Relaxed structures from a DFT study of the reaction Cl* + H* → HCl(g) (recombinative desorption) at the two atoms of one dimer (Si-Cl and Si-H) on otherwise H-covered Si(001)-2×1, with one Sn atom just under the site

They can include metastable forms and reference structures, such as a clean host or a free molecule. Learned potentials proposed many of the starting structures, and made any amorphous part.

A slab (ClH47Si111Sn), relaxed in r2SCAN+rVV10 with the first 64 atoms held:
160
Lattice="15.3748 0 0 0 15.3748 0 0 0 25" pbc="T T F"
H 1.922 0.789 6
H 5.766 0.789 6
H 9.609 0.789 6
H 13.453 0.789 6
H 1.922 3.055 6
H 5.766 3.055 6
H 9.609 3.055 6
H 13.453 3.055 6
H 1.922 4.633 6
H 5.766 4.633 6
H 9.609 4.633 6
H 13.453 4.633 6
H 1.922 6.899 6
H 5.766 6.899 6
H 9.609 6.899 6
H 13.453 6.899 6
H 1.922 8.476 6
H 5.766 8.476 6
H 9.609 8.476 6
H 13.453 8.476 6
H 1.922 10.742 6
H 5.766 10.742 6
H 9.609 10.742 6
H 13.453 10.742 6
H 1.922 12.32 6
H 5.766 12.32 6
H 9.609 12.32 6
H 13.453 12.32 6
H 1.922 14.586 6
H 5.766 14.586 6
H 9.609 14.586 6
H 13.453 14.586 6
Si 1.922 1.922 6.968
Si 5.766 1.922 6.968
Si 9.609 1.922 6.968
Si 13.453 1.922 6.968
Si 1.922 5.766 6.968
Si 5.766 5.766 6.968
Si 9.609 5.766 6.968
Si 13.453 5.766 6.968
Si 1.922 9.609 6.968
Si 5.766 9.609 6.968
Si 9.609 9.609 6.968
Si 13.453 9.609 6.968
Si 1.922 13.453 6.968
Si 5.766 13.453 6.968
Si 9.609 13.453 6.968
Si 13.453 13.453 6.968
Si 0 1.922 8.327
Si 3.844 1.922 8.327
Si 7.687 1.922 8.327
Si 11.531 1.922 8.327
Si 0 5.766 8.327
Si 3.844 5.766 8.327
Si 7.687 5.766 8.327
Si 11.531 5.766 8.327
Si 0 9.609 8.327
Si 3.844 9.609 8.327
Si 7.687 9.609 8.327
Si 11.531 9.609 8.327
Si 0 13.453 8.327
Si 3.844 13.453 8.327
Si 7.687 13.453 8.327
Si 11.531 13.453 8.327
Si 3.884 0.002 9.687
Si 7.659 0.001 9.687
Si 11.568 0 9.681
Si 15.35 -0.001 9.681
Si 3.865 3.838 9.678
Si 7.654 3.847 9.692
Si 11.559 3.842 9.685
Si 15.334 3.842 9.682
Si 3.866 7.692 9.679
Si 7.654 7.684 9.691
Si 11.561 7.689 9.684
Si 15.334 7.689 9.682
Si 3.883 11.53 9.686
Si 7.659 11.529 9.687
Si 11.568 11.531 9.681
Si 15.35 11.532 9.68
Si 1.928 0 10.959
Si 9.617 0.005 10.958
Si 1.91 3.84 10.955
Si 9.611 3.849 10.971
Si 1.911 7.691 10.956
Si 9.613 7.685 10.968
Si 1.928 11.531 10.959
Si 9.617 11.527 10.958
Si 5.773 0.005 11.135
Si 5.748 3.829 11.117
Si 13.447 3.845 11.128
Si 5.75 7.699 11.118
Si 13.448 7.685 11.129
Si 5.771 11.527 11.133
Si 13.462 11.536 11.114
Si 13.462 15.371 11.115
Si 1.927 1.921 12.275
Si 9.625 1.923 12.283
Si 1.862 5.765 12.263
Si 9.648 5.77 12.288
Si 1.928 9.61 12.275
Si 9.63 9.607 12.283
Si 1.93 13.453 12.275
Si 9.62 13.453 12.267
Si 5.777 1.927 12.55
Si 13.466 1.912 12.513
Si 5.617 5.763 12.473
Si 13.438 5.765 12.539
Si 5.771 9.605 12.545
Si 13.47 9.62 12.512
Si 5.771 13.452 12.53
Si 13.464 13.453 12.519
Si 0.112 1.916 13.763
Si 3.735 1.924 13.775
Si 7.824 1.885 13.787
Si 11.451 1.908 13.762
Si 0.08 5.765 13.777
Si 3.65 5.765 13.753
Si 11.428 5.764 13.8
Si 0.113 9.614 13.763
Si 3.734 9.607 13.778
Si 11.457 9.626 13.762
Si 7.818 9.657 13.777
Si 7.808 13.45 13.757
Si 0.116 13.452 13.765
Si 3.74 13.452 13.772
Si 11.436 13.453 13.757
Sn 7.692 5.753 13.973
Si 3.128 -0.001 14.991
Si 0.696 3.839 14.989
Si 3.102 3.843 14.989
Si 10.891 3.809 15.022
Si 0.698 7.691 14.989
Si 3.104 7.688 14.991
Si 10.901 7.723 15.017
Si 0.72 11.533 14.988
Si 3.129 11.532 14.993
Si 10.833 11.54 14.987
Si 8.426 11.563 14.991
Si 8.424 15.342 14.985
Si 0.72 15.373 14.987
Si 10.832 15.366 14.984
Si 8.505 7.876 15.135
Si 8.502 3.65 15.173
H 3.661 0 16.385
H 0.155 3.83 16.38
H 11.504 3.801 16.384
H 3.647 3.87 16.378
H 0.156 7.7 16.38
H 3.649 7.66 16.38
H 11.472 7.733 16.395
H 0.18 11.532 16.38
H 3.663 11.533 16.387
H 11.375 11.544 16.378
H 7.883 11.556 16.38
H 7.886 15.349 16.377
H 0.181 15.373 16.379
H 11.373 15.362 16.376
H 8.034 3.518 16.583
Cl 7.872 8.088 17.108

A slab (H46Si111Sn), relaxed in r2SCAN+rVV10 with the first 64 atoms held:
158
Lattice="15.3748 0 0 0 15.3748 0 0 0 25" pbc="T T F"
H 1.922 0.789 6
H 5.766 0.789 6
H 9.609 0.789 6
H 13.453 0.789 6
H 1.922 3.055 6
H 5.766 3.055 6
H 9.609 3.055 6
H 13.453 3.055 6
H 1.922 4.633 6
H 5.766 4.633 6
H 9.609 4.633 6
H 13.453 4.633 6
H 1.922 6.899 6
H 5.766 6.899 6
H 9.609 6.899 6
H 13.453 6.899 6
H 1.922 8.476 6
H 5.766 8.476 6
H 9.609 8.476 6
H 13.453 8.476 6
H 1.922 10.742 6
H 5.766 10.742 6
H 9.609 10.742 6
H 13.453 10.742 6
H 1.922 12.32 6
H 5.766 12.32 6
H 9.609 12.32 6
H 13.453 12.32 6
H 1.922 14.586 6
H 5.766 14.586 6
H 9.609 14.586 6
H 13.453 14.586 6
Si 1.922 1.922 6.968
Si 5.766 1.922 6.968
Si 9.609 1.922 6.968
Si 13.453 1.922 6.968
Si 1.922 5.766 6.968
Si 5.766 5.766 6.968
Si 9.609 5.766 6.968
Si 13.453 5.766 6.968
Si 1.922 9.609 6.968
Si 5.766 9.609 6.968
Si 9.609 9.609 6.968
Si 13.453 9.609 6.968
Si 1.922 13.453 6.968
Si 5.766 13.453 6.968
Si 9.609 13.453 6.968
Si 13.453 13.453 6.968
Si 0 1.922 8.327
Si 3.844 1.922 8.327
Si 7.687 1.922 8.327
Si 11.531 1.922 8.327
Si 0 5.766 8.327
Si 3.844 5.766 8.327
Si 7.687 5.766 8.327
Si 11.531 5.766 8.327
Si 0 9.609 8.327
Si 3.844 9.609 8.327
Si 7.687 9.609 8.327
Si 11.531 9.609 8.327
Si 0 13.453 8.327
Si 3.844 13.453 8.327
Si 7.687 13.453 8.327
Si 11.531 13.453 8.327
Si 3.886 0.001 9.689
Si 7.661 0.001 9.687
Si 11.57 0 9.681
Si 15.353 -0.001 9.679
Si 3.862 3.838 9.679
Si 7.65 3.845 9.686
Si 11.558 3.843 9.685
Si 15.328 3.844 9.684
Si 3.866 7.692 9.681
Si 7.663 7.684 9.694
Si 11.563 7.688 9.689
Si 15.332 7.688 9.683
Si 3.881 11.529 9.687
Si 7.654 11.532 9.679
Si 11.573 11.532 9.677
Si 15.347 11.531 9.682
Si 9.614 11.543 10.936
Si 1.93 -0.001 10.959
Si 9.619 0.006 10.959
Si 1.907 3.84 10.956
Si 9.604 3.848 10.961
Si 1.91 7.69 10.956
Si 9.617 7.686 10.983
Si 1.927 11.53 10.959
Si 5.777 0.003 11.137
Si 5.748 3.825 11.116
Si 13.442 3.851 11.136
Si 5.756 7.698 11.116
Si 13.45 7.684 11.137
Si 5.772 11.528 11.132
Si 13.46 11.529 11.121
Si 13.465 15.371 11.112
Si 1.928 1.921 12.275
Si 9.629 1.927 12.278
Si 1.858 5.765 12.264
Si 9.664 5.76 12.297
Si 1.927 9.609 12.277
Si 9.665 9.633 12.268
Si 1.932 13.452 12.275
Si 9.625 13.453 12.263
Si 13.469 1.912 12.51
Si 5.613 5.763 12.469
Si 5.774 9.602 12.543
Si 13.459 9.615 12.527
Si 5.776 13.449 12.534
Si 13.468 13.453 12.514
Si 5.779 1.925 12.553
Si 13.424 5.768 12.557
Si 11.443 13.451 13.75
Si 0.112 1.916 13.763
Si 3.736 1.923 13.776
Si 7.832 1.875 13.784
Si 11.456 1.913 13.756
Si 0.076 5.767 13.779
Si 3.647 5.764 13.752
Si 11.417 5.815 13.839
Si 0.112 9.611 13.766
Si 3.736 9.606 13.778
Si 11.45 9.577 13.791
Si 7.829 9.687 13.768
Si 7.817 13.441 13.759
Si 0.118 13.451 13.764
Si 3.742 13.452 13.772
Sn 7.668 5.698 13.998
Si 8.862 7.819 14.68
Si 0.695 3.839 14.989
Si 3.101 3.841 14.989
Si 10.926 3.82 15.021
Si 0.699 7.691 14.993
Si 3.105 7.686 14.99
Si 0.72 11.53 14.987
Si 3.128 11.532 14.992
Si 10.875 11.531 14.981
Si 8.471 11.567 15
Si 8.435 15.334 14.983
Si 0.72 15.372 14.986
Si 3.128 15.373 14.991
Si 10.842 15.366 14.977
Si 8.543 3.618 15.182
Si 11.089 7.731 15.24
H 3.663 -0.001 16.385
H 0.158 3.827 16.382
H 11.522 3.783 16.39
H 3.648 3.871 16.377
H 0.165 7.7 16.387
H 3.656 7.657 16.377
H 0.184 11.534 16.381
H 3.664 11.532 16.386
H 7.914 11.542 16.384
H 11.4 11.558 16.379
H 7.897 15.346 16.375
H 0.183 15.371 16.379
H 11.382 15.362 16.369
H 8.055 3.507 16.587

A slab (H46Si111Sn), relaxed in r2SCAN+rVV10 with the first 64 atoms held:
158
Lattice="15.3748 0 0 0 15.3748 0 0 0 25" pbc="T T F"
H 1.922 0.789 6
H 5.766 0.789 6
H 9.609 0.789 6
H 13.453 0.789 6
H 1.922 3.055 6
H 5.766 3.055 6
H 9.609 3.055 6
H 13.453 3.055 6
H 1.922 4.633 6
H 5.766 4.633 6
H 9.609 4.633 6
H 13.453 4.633 6
H 1.922 6.899 6
H 5.766 6.899 6
H 9.609 6.899 6
H 13.453 6.899 6
H 1.922 8.476 6
H 5.766 8.476 6
H 9.609 8.476 6
H 13.453 8.476 6
H 1.922 10.742 6
H 5.766 10.742 6
H 9.609 10.742 6
H 13.453 10.742 6
H 1.922 12.32 6
H 5.766 12.32 6
H 9.609 12.32 6
H 13.453 12.32 6
H 1.922 14.586 6
H 5.766 14.586 6
H 9.609 14.586 6
H 13.453 14.586 6
Si 1.922 1.922 6.968
Si 5.766 1.922 6.968
Si 9.609 1.922 6.968
Si 13.453 1.922 6.968
Si 1.922 5.766 6.968
Si 5.766 5.766 6.968
Si 9.609 5.766 6.968
Si 13.453 5.766 6.968
Si 1.922 9.609 6.968
Si 5.766 9.609 6.968
Si 9.609 9.609 6.968
Si 13.453 9.609 6.968
Si 1.922 13.453 6.968
Si 5.766 13.453 6.968
Si 9.609 13.453 6.968
Si 13.453 13.453 6.968
Si 0 1.922 8.327
Si 3.844 1.922 8.327
Si 7.687 1.922 8.327
Si 11.531 1.922 8.327
Si 0 5.766 8.327
Si 3.844 5.766 8.327
Si 7.687 5.766 8.327
Si 11.531 5.766 8.327
Si 0 9.609 8.327
Si 3.844 9.609 8.327
Si 7.687 9.609 8.327
Si 11.531 9.609 8.327
Si 0 13.453 8.327
Si 3.844 13.453 8.327
Si 7.687 13.453 8.327
Si 11.531 13.453 8.327
Si 3.881 0.002 9.685
Si 7.657 0.001 9.686
Si 11.566 0 9.681
Si 15.348 -0.001 9.682
Si 3.871 3.84 9.682
Si 7.654 3.847 9.69
Si 11.569 3.839 9.677
Si 15.337 3.843 9.682
Si 3.867 7.693 9.681
Si 7.65 7.684 9.694
Si 11.552 7.69 9.687
Si 15.334 7.688 9.683
Si 3.888 11.527 9.69
Si 7.656 11.53 9.684
Si 11.572 11.533 9.676
Si 15.352 11.532 9.681
Si 9.623 3.833 10.95
Si 9.619 11.536 10.943
Si 1.926 0 10.959
Si 9.615 0.003 10.958
Si 1.914 3.841 10.956
Si 1.91 7.691 10.956
Si 9.605 7.683 10.979
Si 1.93 11.53 10.959
Si 5.769 0.006 11.131
Si 5.754 3.839 11.127
Si 13.45 3.843 11.128
Si 5.747 7.703 11.127
Si 13.442 7.684 11.125
Si 5.777 11.518 11.145
Si 13.462 11.538 11.113
Si 13.458 15.37 11.117
Si 1.925 1.921 12.275
Si 9.621 1.922 12.279
Si 9.62 5.745 12.277
Si 1.863 5.766 12.264
Si 1.927 9.609 12.276
Si 9.587 9.623 12.279
Si 1.928 13.453 12.274
Si 9.615 13.452 12.264
Si 5.773 1.927 12.545
Si 13.463 1.913 12.517
Si 5.632 5.773 12.493
Si 13.439 5.767 12.537
Si 13.469 9.617 12.507
Si 5.767 13.454 12.526
Si 13.46 13.452 12.523
Si 5.791 9.599 12.572
Si 0.11 1.916 13.764
Si 3.733 1.924 13.775
Si 7.817 1.893 13.78
Si 11.444 1.906 13.761
Si 11.427 5.718 13.798
Si 0.079 5.764 13.778
Si 3.651 5.768 13.755
Si 0.11 9.615 13.765
Si 3.735 9.605 13.777
Si 7.833 9.593 13.836
Si 11.451 9.665 13.751
Si 0.113 13.453 13.765
Si 3.738 13.452 13.771
Si 7.801 13.454 13.751
Si 11.427 13.45 13.757
Sn 7.713 5.826 14.007
Si 10.487 7.721 14.578
Si 3.126 -0.001 14.99
Si 0.695 3.838 14.99
Si 3.102 3.844 14.988
Si 10.851 3.788 15.034
Si 0.691 7.692 14.99
Si 3.097 7.689 14.992
Si 0.718 11.534 14.988
Si 3.127 11.53 14.991
Si 8.387 11.557 14.983
Si 10.792 11.553 14.995
Si 8.415 15.348 14.977
Si 0.718 15.373 14.987
Si 10.822 15.364 14.983
Si 8.462 3.668 15.167
Si 8.351 7.896 15.431
H 3.659 -0.001 16.385
H 0.154 3.83 16.381
H 11.477 3.8 16.389
H 3.644 3.868 16.379
H 0.146 7.7 16.38
H 3.637 7.662 16.384
H 0.178 11.533 16.38
H 3.657 11.534 16.386
H 11.352 11.534 16.378
H 7.867 11.575 16.383
H 0.179 15.372 16.379
H 7.877 15.355 16.37
H 11.362 15.362 16.375
H 8.017 3.502 16.582
